Relaxed point defects in InGa3Se4 (Pm)

Each is one defect in a periodic cell, named by the atoms that it adds and removes. Nearby atoms may have rearranged, and its site needn't be the most stable one. Unless it was free, the lattice is the bulk crystal's, which may come from another functional.

One interstitial In atom (Ga18In7Se24, charge +1), relaxed in r2SCAN+rVV10:
49
Lattice="6.6231 -7.6278 -0.0163 2.23 7.6278 -8.1385 4.3931 7.6278 8.1222" pbc="T T T"
Se 7.658 1.848 -6.543
Se 4.402 7.609 -6.502
Se 4.444 3.751 -6.429
Ga 8.823 3.785 -5.556
Ga 8.874 0.075 -5.344
Ga 5.484 5.714 -5.329
Ga 5.61 1.971 -5.144
In 8.775 3.734 -2.999
In 8.791 7.685 -3.017
Ga 5.421 5.712 -2.887
Ga 5.632 9.4 -2.881
In 8.817 0.042 -2.768
Ga 5.582 1.955 -2.681
In 2.207 3.788 -2.722
Ga 5.548 -1.887 -2.534
Se 11.163 3.735 -1.853
Se 7.584 5.719 -1.764
Se 4.542 7.616 -1.608
Se 4.488 0.067 -1.527
Se 4.534 3.854 -1.544
Se 7.655 9.463 -1.502
Se 7.695 -1.889 -1.41
Se 1.003 1.92 -1.369
Se 7.68 1.962 -1.424
In 9.947 5.73 -0.077
Se 5.483 1.945 1.542
Se 5.433 -1.911 1.577
Se 5.519 5.732 1.598
Se 5.509 9.529 1.63
Se 8.909 0.026 1.673
Se 2.252 3.781 1.675
Se 8.829 3.835 1.908
Se 12.116 5.693 1.901
Se 8.85 7.628 1.965
Ga 6.612 0.02 2.572
Ga 3.346 1.838 2.804
Ga 6.506 3.812 2.776
Ga 3.348 5.704 2.801
Ga 6.522 7.62 2.815
Ga 6.666 11.341 2.827
Ga 10.019 1.889 2.894
Ga 9.938 5.712 3.177
Ga 3.39 5.705 5.242
Ga 10.04 2.016 5.325
In 6.55 3.806 5.355
In 6.536 7.627 5.399
Se 8.929 0.042 6.295
Se 8.877 3.779 6.579
Se 5.352 5.693 6.699

One interstitial In atom (Ga18In7Se24, charge +3), relaxed in r2SCAN+rVV10:
49
Lattice="6.6231 -7.6278 -0.0163 2.23 7.6278 -8.1385 4.3931 7.6278 8.1222" pbc="T T T"
Se 7.681 1.859 -6.587
Se 4.458 3.787 -6.396
Se 4.448 7.618 -6.415
Ga 8.826 3.809 -5.604
Ga 8.873 0.098 -5.373
Ga 5.564 5.719 -5.274
Ga 5.636 1.951 -5.202
In 8.738 3.726 -3.046
In 8.757 7.712 -3.034
In 8.793 0.008 -2.776
Ga 5.464 5.708 -2.797
Ga 5.621 9.435 -2.803
Ga 5.573 1.904 -2.715
In 2.183 3.808 -2.733
Ga 5.542 -1.893 -2.428
Se 11.093 3.858 -1.825
Se 7.741 5.721 -1.652
Se 4.538 3.822 -1.58
Se 4.532 7.618 -1.598
Se 4.471 0.073 -1.492
Se 7.673 1.957 -1.46
Se 7.654 9.492 -1.474
Se 7.707 -1.9 -1.362
Se 1.012 1.887 -1.416
In 9.993 5.69 -0.007
Se 5.453 1.952 1.542
Se 5.504 5.721 1.526
Se 5.435 -1.892 1.554
Se 8.884 0.049 1.625
Se 2.243 3.793 1.637
Se 5.491 9.511 1.626
Se 8.892 3.894 1.921
Se 12.039 5.699 1.88
Se 8.903 7.531 1.901
Ga 6.602 0.036 2.548
Ga 6.495 3.83 2.728
Ga 3.332 5.723 2.733
Ga 6.532 7.571 2.743
Ga 3.329 1.92 2.843
Ga 6.652 11.324 2.798
Ga 10.001 1.839 2.901
Ga 9.947 5.72 3.282
Ga 3.405 5.716 5.182
In 6.564 3.809 5.331
In 6.577 7.61 5.344
Ga 9.995 2.007 5.395
Se 8.858 -0.075 6.34
Se 8.847 3.761 6.636
Se 5.345 5.703 6.652

One interstitial In atom (Ga18In7Se24, charge -1), relaxed in r2SCAN+rVV10:
49
Lattice="6.6231 -7.6278 -0.0163 2.23 7.6278 -8.1385 4.3931 7.6278 8.1222" pbc="T T T"
Se 7.712 1.899 -6.562
Se 4.406 3.826 -6.503
Ga 8.876 3.787 -5.551
Ga 9.091 0.127 -5.441
Ga 5.491 5.727 -5.38
Ga 5.634 2.061 -5.199
Ga 6.223 -0.825 -4.559
In 8.766 3.734 -3.005
In 8.791 7.642 -2.972
In 8.526 -0.013 -2.909
Ga 5.363 5.705 -2.936
Ga 5.539 9.329 -2.903
Ga 5.609 1.876 -2.758
In 2.157 3.822 -2.761
Ga 5.513 -2.08 -2.64
Se 11.145 3.696 -1.847
Se 7.522 5.697 -1.785
Se 4.381 7.563 -1.696
Se 4.503 3.817 -1.625
Se 4.507 0.04 -1.549
Se 7.554 9.392 -1.498
Se 1.001 1.897 -1.418
Se 7.676 1.977 -1.437
Se 7.664 -1.954 -1.334
In 9.777 5.49 0.155
Se 2.358 -0.008 1.462
Se 5.511 1.914 1.535
Se 5.479 -1.922 1.593
Se 5.54 5.724 1.649
Se 8.904 -0.024 1.681
Se 2.307 3.771 1.691
Se 5.455 9.556 1.683
Se 12.202 5.806 1.773
Se 8.856 7.726 1.903
Se 8.811 3.796 2.146
Ga 6.632 0.009 2.609
Ga 3.387 1.797 2.784
Ga 6.514 3.757 2.788
Ga 3.37 5.697 2.841
Ga 6.576 7.657 2.808
Ga 6.62 11.455 2.779
Ga 9.958 1.845 2.945
In 6.461 3.732 5.349
Ga 3.342 5.683 5.284
Ga 9.967 1.859 5.373
In 6.588 7.62 5.378
Se 8.866 -0.069 6.442
Se 8.785 3.648 6.589
Se 5.354 5.695 6.662

One interstitial In atom (Ga18In7Se24, charge -3), loosely relaxed in r2SCAN+rVV10:
49
Lattice="6.6231 -7.6278 -0.0163 2.23 7.6278 -8.1385 4.3931 7.6278 8.1222" pbc="T T T"
Se 7.6 1.772 -6.744
Se 4.374 3.813 -6.466
Ga 8.816 3.574 -5.578
Ga 9.059 0.12 -5.533
Ga 5.596 1.962 -5.294
Ga 5.568 5.668 -5.288
Ga 6.208 -0.848 -4.631
In 9.021 4.174 -3.101
In 8.461 0.141 -3.01
In 8.833 7.041 -2.9
Ga 5.695 9.241 -2.938
Ga 5.594 1.951 -2.848
In 2.053 3.848 -2.785
Ga 5.386 5.713 -2.786
Ga 5.516 -2.054 -2.662
Se 4.249 7.638 -1.786
Se 4.698 11.18 -1.811
Se 7.698 2.227 -1.659
Se 4.383 3.769 -1.671
Se 4.55 0.08 -1.592
Se 11.129 7.507 -1.581
Se 7.698 9.228 -1.559
Se 7.662 -1.864 -1.373
Se 0.988 1.887 -1.413
Se 7.142 5.853 -1.166
In 9.71 5.211 0.057
Se 5.52 1.91 1.449
Se 2.402 -0.08 1.494
Se 5.464 -1.996 1.579
Se 8.822 -0.07 1.72
Se 2.305 3.737 1.662
Se 5.402 5.714 1.703
Se 12.182 5.761 1.727
Se 5.397 9.518 1.67
Se 8.799 7.643 1.823
Se 8.785 3.787 2.272
Ga 6.523 -0.017 2.707
Ga 3.43 1.784 2.741
Ga 6.429 3.736 2.773
Ga 6.547 7.62 2.771
Ga 6.56 11.423 2.759
Ga 3.208 5.648 2.941
Ga 9.906 1.762 2.975
In 6.43 3.63 5.343
Ga 9.921 1.788 5.423
Ga 3.338 5.641 5.379
In 6.614 7.631 5.357
Se 8.793 3.661 6.561
Se 5.45 5.678 6.649

One interstitial In atom (Ga18In7Se24, charge +2, atomic moments summing to 0.7 μB), relaxed in r2SCAN+rVV10:
49
Lattice="6.6231 -7.6278 -0.0163 2.23 7.6278 -8.1385 4.3931 7.6278 8.1222" pbc="T T T"
Se 7.659 1.848 -6.568
Se 4.426 7.61 -6.46
Se 4.45 3.769 -6.415
Ga 8.82 3.79 -5.588
Ga 8.87 0.086 -5.362
Ga 5.53 5.712 -5.304
Ga 5.617 1.962 -5.168
In 8.761 3.73 -3.029
In 8.771 7.7 -3.034
In 8.804 0.027 -2.772
Ga 5.452 5.711 -2.844
Ga 5.618 9.418 -2.848
Ga 5.58 1.931 -2.694
In 2.196 3.798 -2.721
Ga 5.547 -1.894 -2.469
Se 11.129 3.797 -1.838
Se 7.664 5.72 -1.709
Se 4.54 3.842 -1.562
Se 4.537 7.615 -1.606
Se 4.483 0.071 -1.504
Se 7.649 9.48 -1.497
Se 7.707 -1.893 -1.381
Se 1.005 1.903 -1.388
Se 7.681 1.966 -1.442
In 9.965 5.711 -0.035
Se 5.463 1.953 1.531
Se 5.437 -1.903 1.556
Se 8.894 0.038 1.648
Se 2.245 3.793 1.649
Se 5.522 5.728 1.561
Se 5.502 9.521 1.638
Se 8.863 3.866 1.918
Se 12.072 5.698 1.891
Se 8.881 7.577 1.938
Ga 6.602 0.031 2.551
Ga 6.501 3.818 2.749
Ga 3.333 1.883 2.816
Ga 3.347 5.715 2.761
Ga 6.532 7.595 2.786
Ga 6.659 11.338 2.815
Ga 10.009 1.862 2.9
Ga 9.942 5.713 3.24
Ga 3.401 5.705 5.208
In 6.557 3.813 5.343
Ga 10.012 2.003 5.367
In 6.559 7.621 5.381
Se 8.891 -0.025 6.317
Se 8.861 3.765 6.612
Se 5.347 5.701 6.68

One interstitial Ga atom (Ga19In6Se24, charge +3), relaxed in r2SCAN+rVV10:
49
Lattice="6.6231 -7.6278 -0.0163 2.23 7.6278 -8.1385 4.3931 7.6278 8.1222" pbc="T T T"
Se 7.703 1.899 -6.594
Se 4.459 3.827 -6.448
Ga 8.842 3.832 -5.591
Ga 8.836 0.031 -5.489
Ga 5.566 1.905 -5.35
Ga 5.561 5.759 -5.346
In 8.897 3.817 -3.014
In 8.869 -0.07 -2.884
Ga 5.55 1.838 -2.903
Ga 5.566 5.785 -2.896
In 2.091 3.815 -2.813
In 8.846 7.735 -2.85
Ga 5.531 -1.912 -2.72
Ga 5.53 9.529 -2.719
Se 4.575 3.81 -1.762
Se 4.513 0.031 -1.617
Se 7.633 1.975 -1.6
Se 11.087 3.796 -1.584
Se 7.645 5.651 -1.591
Se 4.52 7.576 -1.591
Se 11.116 7.621 -1.591
Se 7.644 -1.87 -1.48
Se 1.031 1.894 -1.457
Se 7.567 9.435 -1.362
Ga 6.561 3.812 0.002
Se 5.474 -1.859 1.539
Se 2.272 3.81 1.648
Se 12.073 5.707 1.646
Se 2.235 0.044 1.671
Se 8.907 -0.03 1.713
Se 8.858 7.606 1.671
Se 5.454 9.542 1.667
Se 5.532 2.003 1.807
Se 5.551 5.6 1.811
Se 8.724 3.8 1.865
Ga 6.659 -0.054 2.68
Ga 6.653 7.666 2.727
Ga 6.632 11.448 2.708
Ga 3.231 1.927 2.937
Ga 9.955 1.857 2.937
Ga 3.259 5.663 2.947
Ga 9.942 5.761 2.919
Ga 6.615 3.795 3.158
In 6.561 7.596 5.322
Ga 9.937 1.907 5.419
Ga 3.311 5.695 5.432
In 6.567 3.815 5.709
Se 8.982 3.815 6.643
Se 5.342 5.8 6.783

One interstitial Ga atom (Ga19In6Se24, charge -1), loosely relaxed in r2SCAN+rVV10:
49
Lattice="6.6231 -7.6278 -0.0163 2.23 7.6278 -8.1385 4.3931 7.6278 8.1222" pbc="T T T"
Se 7.688 1.978 -6.524
Se 4.427 3.791 -6.353
Se 4.482 7.602 -6.282
Ga 8.772 0.06 -5.394
Ga 8.89 3.839 -5.405
Ga 5.575 1.95 -5.196
Ga 4.05 5.575 -4.561
Ga 6.493 6.928 -4.557
In 2.238 3.829 -2.872
In 8.845 7.62 -2.878
Ga 5.588 -1.935 -2.777
In 8.873 -0.035 -2.829
In 8.878 3.773 -2.814
Ga 5.612 1.885 -2.726
Ga 5.645 9.524 -2.746
Ga 5.63 5.639 -2.539
Se 4.538 -0.04 -1.624
Se 11.206 3.832 -1.6
Se 7.664 -1.929 -1.496
Se 4.504 3.702 -1.486
Se 4.556 7.665 -1.545
Se 7.739 9.536 -1.482
Se 1.067 1.898 -1.449
Se 7.687 1.893 -1.442
Se 7.8 5.693 -1.38
Se 5.463 9.414 1.505
Se 9.061 -0.035 1.599
Se 5.574 1.882 1.642
Se 5.557 5.663 1.638
Se 12.104 5.697 1.643
Se 5.572 -1.858 1.703
Se 2.285 3.794 1.705
Se 8.937 3.773 1.722
Se 8.913 7.627 1.747
Ga 6.88 0 2.664
Ga 6.692 3.771 2.712
Ga 6.644 7.609 2.694
Ga 6.53 11.264 2.66
Ga 10.039 1.847 2.873
Ga 3.393 5.674 2.882
Ga 9.982 5.699 2.894
Ga 3.429 1.928 2.953
In 6.642 3.812 5.283
In 6.608 7.661 5.275
Ga 10.027 1.859 5.351
Ga 3.367 5.718 5.357
Se 8.968 -0.016 6.52
Se 8.964 3.772 6.489
Se 5.472 5.723 6.611

One interstitial Ga atom (Ga19In6Se24, charge -3), relaxed in r2SCAN+rVV10:
49
Lattice="6.6231 -7.6278 -0.0163 2.23 7.6278 -8.1385 4.3931 7.6278 8.1222" pbc="T T T"
Se 7.614 1.666 -6.633
Se 4.616 3.802 -6.505
Se 4.457 7.632 -6.371
Ga 8.762 -0.186 -5.505
Ga 5.456 1.701 -5.38
Ga 8.734 3.52 -5.417
Ga 5.619 5.717 -5.276
In 9.322 4.775 -3.267
In 1.828 3.917 -3.021
In 8.773 -0.036 -2.935
Ga 5.521 1.93 -2.94
Ga 5.558 5.773 -2.816
In 8.851 7.755 -2.798
Ga 5.554 -1.664 -2.699
Ga 5.492 9.595 -2.691
Se 7.746 2.141 -2.023
Se 4.402 3.845 -1.83
Se 4.446 7.635 -1.646
Se 4.51 0.214 -1.471
Se 1.045 1.965 -1.468
Se 11.12 3.809 -1.477
Se 11.131 7.657 -1.516
Se 7.681 -1.813 -1.375
Se 7.554 5.845 -1.419
Se 7.574 9.59 -1.39
Ga 6.618 3.652 -0.136
Se 12.089 5.559 1.539
Se 5.492 -1.906 1.619
Se 8.76 7.564 1.582
Se 2.244 3.773 1.726
Se 5.438 9.472 1.674
Se 8.845 -0.05 1.82
Se 5.385 1.912 1.77
Se 5.364 5.695 1.817
Se 8.75 3.758 1.866
Ga 6.767 11.377 2.58
Ga 6.676 7.589 2.687
Ga 6.6 -0.059 2.783
Ga 6.518 3.814 2.91
Ga 3.22 1.909 2.988
Ga 9.977 1.901 2.995
Ga 3.037 5.65 3.119
Ga 10.571 4.699 3.429
In 6.654 7.714 5.281
Ga 9.948 1.951 5.429
In 6.576 3.862 5.476
Ga 3.354 5.724 5.549
Se 8.934 3.865 6.584
Se 5.503 5.854 6.753

One interstitial Ga atom (Ga19In6Se24, charge -2, atomic moments summing to 0.5 μB), relaxed in r2SCAN+rVV10:
49
Lattice="6.6231 -7.6278 -0.0163 2.23 7.6278 -8.1385 4.3931 7.6278 8.1222" pbc="T T T"
Se 7.702 1.825 -6.541
Se 4.62 3.841 -6.514
Se 4.481 7.644 -6.425
Ga 8.809 -0.122 -5.518
Ga 8.838 3.763 -5.465
Ga 5.501 1.79 -5.357
Ga 5.619 5.743 -5.285
In 8.815 -0.071 -2.95
In 1.796 3.891 -3.047
Ga 5.482 1.922 -2.9
In 8.931 4.082 -2.929
In 8.895 7.597 -2.856
Ga 5.535 5.771 -2.822
Ga 5.528 -1.679 -2.713
Ga 5.497 9.557 -2.716
Se 7.674 1.972 -1.756
Se 4.372 3.856 -1.817
Se 4.466 7.624 -1.617
Se 4.464 0.186 -1.473
Se 1.02 1.957 -1.475
Se 11.127 3.806 -1.502
Se 11.104 7.658 -1.481
Se 7.603 9.492 -1.488
Se 7.673 -1.833 -1.41
Se 7.563 5.806 -1.426
Ga 6.458 3.734 -0.051
Se 12.088 5.635 1.541
Se 5.529 -1.885 1.615
Se 8.845 7.623 1.604
Se 5.466 9.506 1.639
Se 8.899 -0.021 1.729
Se 2.257 3.827 1.748
Se 5.395 1.933 1.797
Se 8.758 3.782 1.803
Se 5.439 5.725 1.823
Ga 6.76 11.429 2.562
Ga 6.683 -0.018 2.734
Ga 6.75 7.675 2.688
Ga 6.594 3.823 2.94
Ga 3.205 1.904 2.978
Ga 9.997 1.941 2.961
Ga 3.203 5.737 3.028
Ga 10.556 4.724 3.397
In 6.609 7.706 5.274
Ga 9.922 1.936 5.411
In 6.59 3.838 5.494
Ga 3.233 5.757 5.479
Se 8.938 3.857 6.591
Se 5.399 5.82 6.668

One interstitial Se atom (Ga18In6Se25, charge +2), loosely relaxed in r2SCAN+rVV10:
49
Lattice="6.6231 -7.6278 -0.0163 2.23 7.6278 -8.1385 4.3931 7.6278 8.1222" pbc="T T T"
Se 7.69 1.884 -6.55
Se 4.455 7.657 -6.37
Se 4.45 3.766 -6.322
Ga 8.856 3.813 -5.545
Ga 8.807 -0.02 -5.439
Ga 5.58 5.777 -5.26
Ga 5.603 1.81 -5.229
In 8.853 3.765 -2.956
In 8.782 -0.029 -2.868
In 8.858 7.613 -2.93
Ga 5.561 1.869 -2.777
In 2.181 3.804 -2.832
Ga 5.575 5.681 -2.823
Ga 5.479 9.587 -2.769
Ga 5.558 -1.854 -2.733
Ga 5.683 13.137 -1.95
Se 4.521 3.79 -1.675
Se 4.506 7.577 -1.703
Se 4.465 -0.001 -1.614
Se 1.077 1.79 -1.608
Se 7.706 5.677 -1.643
Se 11.109 7.572 -1.585
Se 7.65 -1.921 -1.484
Se 7.653 1.909 -1.538
Se 10.983 3.631 -1.357
Se 7.525 9.31 -1.414
Se 5.602 5.878 1.037
Se 2.153 3.663 1.409
Se 5.45 -1.891 1.569
Se 8.819 0.034 1.565
Se 5.38 1.902 1.614
Se 12.016 5.705 1.613
Se 5.404 9.546 1.632
Se 8.877 7.61 1.661
Se 8.738 3.819 1.93
Ga 3.403 5.62 2.109
Ga 6.356 3.973 2.316
Ga 6.602 -0.003 2.644
Ga 6.589 7.592 2.579
Ga 6.505 11.446 2.722
Ga 9.907 1.825 2.906
Ga 3.241 1.98 2.914
Ga 9.919 5.767 2.944
Se 4.531 4.849 4.094
In 6.559 7.414 5.187
Ga 9.981 1.76 5.337
Se 9.124 3.74 6.559
In 6.667 3.756 7.153
Se 5.527 6.019 7.265

One interstitial Se atom (Ga18In6Se25, charge +4), loosely relaxed in r2SCAN+rVV10:
49
Lattice="6.6231 -7.6278 -0.0163 2.23 7.6278 -8.1385 4.3931 7.6278 8.1222" pbc="T T T"
Se 7.624 1.887 -6.614
Se 4.412 7.603 -6.365
Se 4.434 3.809 -6.284
Ga 8.798 3.784 -5.585
Ga 8.708 0.012 -5.471
Ga 5.576 1.817 -5.219
Ga 5.635 5.751 -5.235
In 8.83 3.795 -2.979
In 8.751 0.054 -2.917
In 8.805 7.641 -2.945
Ga 5.566 1.914 -2.762
In 2.181 3.851 -2.833
Ga 5.636 5.688 -2.811
Ga 5.596 -1.829 -2.72
Ga 5.636 9.735 -2.112
Ga 5.668 13.125 -2.063
Se 4.53 7.656 -1.817
Se 4.521 3.846 -1.671
Se 4.493 0.025 -1.604
Se 1.109 1.836 -1.564
Se 7.721 5.707 -1.588
Se 7.707 -1.839 -1.496
Se 7.669 1.958 -1.529
Se 10.868 3.794 -1.208
Se 7.728 9.266 -1.127
Se 2 3.793 1.142
Se 5.552 5.821 1.21
Se 5.544 1.847 1.307
Se 5.436 -1.901 1.525
Se 11.994 5.71 1.6
Se 5.403 9.527 1.645
Se 8.839 -0.016 1.711
Se 8.842 7.598 1.702
Se 8.719 3.799 1.952
Ga 3.294 2.034 2.121
Ga 3.348 5.521 2.16
Ga 6.353 3.866 2.37
Ga 6.548 -0.024 2.622
Ga 6.575 7.597 2.638
Ga 6.471 11.458 2.729
Ga 9.937 1.856 2.951
Ga 9.909 5.755 2.963
Se 4.292 3.97 4.092
In 6.619 7.516 5.22
Ga 10.024 1.819 5.362
Se 8.893 -0.071 6.428
Se 9.215 3.783 6.622
Se 5.492 6.004 7.118
In 6.783 3.823 7.251

One interstitial Se atom (Ga18In6Se25, charge -2), loosely relaxed in r2SCAN+rVV10:
49
Lattice="6.6231 -7.6278 -0.0163 2.23 7.6278 -8.1385 4.3931 7.6278 8.1222" pbc="T T T"
Se 7.624 1.958 -6.642
Se 4.439 3.832 -6.44
Ga 8.796 0.208 -5.488
Ga 5.501 5.913 -5.434
Ga 5.581 1.88 -5.337
Ga 7.516 3.895 -4.789
Se 9.781 3.852 -4.105
Ga 5.743 5.574 -3.028
In 8.928 7.458 -2.956
In 8.915 0.138 -2.929
Ga 5.69 1.95 -2.896
In 2.235 3.811 -2.913
Ga 5.65 -1.892 -2.82
Ga 5.684 9.582 -2.826
Se 4.583 3.816 -1.772
Se 4.624 7.63 -1.785
Se 4.625 0.006 -1.664
In 9.099 3.818 -1.688
Se 7.767 -1.872 -1.618
Se 7.863 9.461 -1.625
Se 1.112 1.904 -1.531
Se 7.567 5.871 -1.357
Se 7.604 1.754 -1.318
Se 5.057 11.412 -1.218
Se 2.647 3.839 1.362
Se 5.396 -1.88 1.488
Se 2.173 0.213 1.65
Se 5.608 1.85 1.634
Se 5.607 5.719 1.62
Se 12.158 5.787 1.617
Se 8.898 7.561 1.626
Se 5.536 9.47 1.607
Se 8.967 3.766 1.711
Se 8.959 -0.108 1.752
Ga 6.637 -0.138 2.628
Ga 6.681 3.784 2.67
Ga 6.714 7.583 2.687
Ga 6.601 11.443 2.653
Ga 3.374 2.101 2.826
Ga 10.02 5.736 2.849
Ga 10.031 1.807 2.857
Ga 3.417 5.527 2.856
In 6.718 3.804 5.236
In 6.724 7.651 5.243
Ga 10.047 1.859 5.302
Ga 3.482 5.594 5.335
Se 9.022 -0.09 6.408
Se 9.042 3.792 6.443
Se 5.626 5.741 6.598

One interstitial Se atom (Ga18In6Se25, charge -4), relaxed in r2SCAN+rVV10:
49
Lattice="6.6231 -7.6278 -0.0163 2.23 7.6278 -8.1385 4.3931 7.6278 8.1222" pbc="T T T"
Se 4.408 7.443 -6.475
Se 7.739 1.864 -6.438
Se 4.509 3.693 -6.374
Ga 9.061 3.785 -5.412
Ga 8.915 0.021 -5.311
Ga 5.566 5.669 -5.262
Ga 5.639 1.811 -5.214
Ga 5.002 9.421 -2.987
In 8.665 7.673 -2.909
Ga 5.378 -1.929 -2.782
Ga 5.557 1.789 -2.761
In 9.388 3.44 -2.836
In 2.165 3.798 -2.79
Ga 5.598 5.602 -2.821
In 8.822 -0.033 -2.747
Ga 12.033 5.608 -1.801
Se 4.353 -0.025 -1.669
Se 4.516 3.71 -1.657
Se 7.742 5.565 -1.742
Se 7.243 9.52 -1.672
Se 0.912 1.878 -1.574
Se 10.973 7.812 -1.556
Se 7.485 -1.973 -1.525
Se 7.614 1.873 -1.461
Se 4.495 7.336 -1.548
Se 10.839 3.997 -0.643
Se 2.123 3.468 1.331
Se 5.538 1.936 1.473
Se 5.541 5.812 1.492
Se 8.862 0.05 1.633
Se 9.033 7.624 1.567
Se 5.5 -1.907 1.671
Se 8.723 3.902 1.738
Se 5.52 9.521 1.69
Se 12.144 5.725 1.785
Ga 6.638 0.081 2.648
Ga 6.819 7.565 2.61
Ga 3.319 1.844 2.734
Ga 6.458 3.894 2.678
Ga 9.883 1.959 2.796
Ga 6.66 11.399 2.763
Ga 9.91 5.718 2.886
Ga 4 6.819 3.354
Se 3.141 4.753 4.161
In 6.259 7.529 5.132
Ga 9.866 1.891 5.232
In 6.181 3.846 5.239
Se 8.691 3.771 6.374
Se 5.534 5.75 6.95

One interstitial Se atom (Ga18In6Se25, charge +1, atomic moments summing to 0.6 μB), loosely relaxed in r2SCAN+rVV10:
49
Lattice="6.6231 -7.6278 -0.0163 2.23 7.6278 -8.1385 4.3931 7.6278 8.1222" pbc="T T T"
Se 7.72 1.88 -6.525
Se 4.488 3.75 -6.374
Se 4.495 7.667 -6.361
Ga 8.895 3.809 -5.523
Ga 8.851 -0.018 -5.422
Ga 5.6 1.787 -5.253
Ga 5.593 5.756 -5.27
In 8.866 7.617 -2.964
In 8.796 -0.034 -2.853
In 2.183 3.776 -2.861
In 8.867 3.767 -2.927
Ga 5.549 -1.87 -2.781
Ga 5.524 1.852 -2.802
Ga 5.564 5.678 -2.828
Ga 5.462 9.657 -2.786
Ga 5.503 13.233 -1.84
Se 1.048 1.767 -1.662
Se 4.509 3.783 -1.678
Se 7.696 5.695 -1.652
Se 4.525 7.591 -1.71
Se 4.444 -0.031 -1.647
Se 7.615 1.902 -1.564
Se 7.645 -1.948 -1.519
Se 11.02 7.702 -1.463
Se 7.508 9.319 -1.459
Se 10.949 3.601 -1.276
Se 5.658 5.721 1.165
Se 2.16 3.66 1.389
Se 8.809 0.064 1.468
Se 5.474 -1.907 1.581
Se 12.076 5.703 1.631
Se 8.899 7.573 1.649
Se 5.466 9.483 1.633
Se 5.447 1.969 1.677
Se 8.864 3.794 1.782
Ga 3.378 5.66 2.063
Ga 6.617 0.024 2.603
Ga 6.611 7.503 2.569
Ga 6.559 11.406 2.692
Ga 9.923 1.835 2.828
Ga 6.531 3.953 2.781
Ga 3.297 2.008 2.894
Ga 9.944 5.694 2.896
Se 4.231 5.155 4.198
In 6.496 7.34 5.164
Ga 9.942 1.744 5.28
Se 9.118 3.74 6.53
In 6.637 3.781 7.025
Se 5.467 6.008 7.286

One interstitial Se atom (Ga18In6Se25, charge -1, atomic moments summing to 0.6 μB), loosely relaxed in r2SCAN+rVV10:
49
Lattice="6.6231 -7.6278 -0.0163 2.23 7.6278 -8.1385 4.3931 7.6278 8.1222" pbc="T T T"
Se 7.613 1.838 -6.759
Se 4.462 3.831 -6.442
Se 4.464 7.751 -6.413
Ga 8.834 0.152 -5.489
Ga 5.602 1.9 -5.319
Ga 7.78 3.833 -5.31
Ga 5.573 5.807 -5.343
Se 9.72 3.78 -4.081
In 8.869 0.151 -2.917
Ga 5.691 1.935 -2.852
In 2.257 3.811 -2.887
Ga 5.664 5.73 -2.88
In 8.918 7.478 -2.942
Ga 5.656 -1.901 -2.812
Ga 5.679 9.61 -2.819
Se 4.609 0.02 -1.688
Se 4.617 3.83 -1.741
In 9.017 3.819 -1.653
Se 4.584 7.673 -1.738
Se 7.768 -1.87 -1.599
Se 7.839 9.475 -1.614
Se 1.113 1.909 -1.511
Se 7.584 1.731 -1.266
Se 7.574 5.913 -1.315
Se 4.985 11.428 -1.238
Se 5.395 -1.802 1.396
Se 2.621 3.811 1.377
Se 5.605 1.85 1.641
Se 5.594 5.72 1.605
Se 12.164 5.773 1.608
Se 5.546 9.488 1.594
Se 8.978 -0.102 1.733
Se 8.964 3.778 1.708
Se 8.902 7.595 1.674
Ga 6.682 -0.112 2.629
Ga 6.678 3.795 2.665
Ga 6.684 7.591 2.686
Ga 6.614 11.441 2.662
Ga 3.382 2.078 2.83
Ga 3.412 5.521 2.841
Ga 10.044 1.821 2.854
Ga 10.028 5.735 2.854
In 6.706 3.816 5.242
Ga 10.05 1.871 5.311
Ga 3.467 5.608 5.334
In 6.678 7.641 5.251
Se 9.015 -0.08 6.409
Se 9.031 3.799 6.452
Se 5.59 5.731 6.617

One interstitial Se atom (Ga18In6Se25, charge -3, atomic moments summing to 0.5 μB), relaxed in r2SCAN+rVV10:
49
Lattice="6.6231 -7.6278 -0.0163 2.23 7.6278 -8.1385 4.3931 7.6278 8.1222" pbc="T T T"
Se 7.677 1.832 -6.484
Se 4.504 3.73 -6.376
Se 4.431 7.511 -6.372
Ga 8.971 3.743 -5.539
Ga 8.85 -0.014 -5.359
Ga 5.592 1.829 -5.208
Ga 5.582 5.67 -5.246
In 9.047 3.526 -2.949
In 8.823 7.597 -2.93
Ga 5.437 -1.931 -2.754
In 8.815 0.028 -2.791
Ga 5.493 1.799 -2.752
In 2.161 3.833 -2.793
Ga 5.595 5.628 -2.802
Ga 5.201 9.531 -2.787
Ga 12.034 5.524 -1.84
Se 7.753 5.579 -1.688
Se 7.482 9.472 -1.656
Se 4.344 -0.05 -1.648
Se 0.948 1.875 -1.58
Se 4.503 3.753 -1.632
Se 4.505 7.433 -1.569
Se 7.542 -1.925 -1.498
Se 11.019 7.73 -1.454
Se 7.532 1.864 -1.443
Se 10.938 3.527 -1.009
Se 2.102 3.476 1.337
Se 5.518 5.82 1.49
Se 5.486 -1.888 1.633
Se 8.871 0.119 1.563
Se 5.451 1.94 1.638
Se 9.008 7.63 1.588
Se 8.751 3.938 1.701
Se 12.092 5.67 1.689
Se 5.531 9.517 1.738
Ga 6.688 0.053 2.63
Ga 6.806 7.545 2.632
Ga 6.47 3.934 2.684
Ga 9.864 1.995 2.792
Ga 6.653 11.424 2.76
Ga 3.183 1.948 2.869
Ga 9.916 5.734 2.903
Ga 3.981 6.879 3.333
Se 2.951 4.886 4.083
Ga 9.9 1.803 5.238
In 6.276 7.494 5.164
In 6.381 3.852 5.275
Se 8.794 3.748 6.428
Se 5.508 5.691 6.964
